Relaxed structures from a DFT study of gaseous Sb(SH)2; name: bis(sulfanyl)antimony

They can include metastable forms and fragments. An ion may have rearranged or come apart. Learned potentials proposed many of the starting structures.

The neutral form of Sb(SH)2 (2 H, 2 S and 1 Sb atoms, doublet), relaxed in ωB97X-D3(BJ):
5
pbc="F F F"
Sb 0.867 -0.365 0.404
S 0.024 -0.127 -1.821
H 1.243 -0.072 -2.377
S -1.129 0.593 1.306
H -1.005 -0.028 2.487

The cation of Sb(SH)2 (2 H, 2 S and 1 Sb atoms, charge +1, singlet), relaxed in ωB97X-D3(BJ):
5
pbc="F F F"
Sb 0.739 -0.253 0.421
S 0.209 0.013 -1.806
H 1.43 -0.365 -2.224
S -1.349 0.388 1.157
H -1.029 0.217 2.452

The anion of Sb(SH)2 (2 H, 2 S and 1 Sb atoms, charge -1, singlet), relaxed in ωB97X-D3(BJ):
5
pbc="F F F"
Sb 0.189 1.299 0.34
S 1.407 -0.108 -1.262
H 0.636 0.047 -2.347
S -1.47 -0.319 1.151
H -0.762 -0.918 2.119
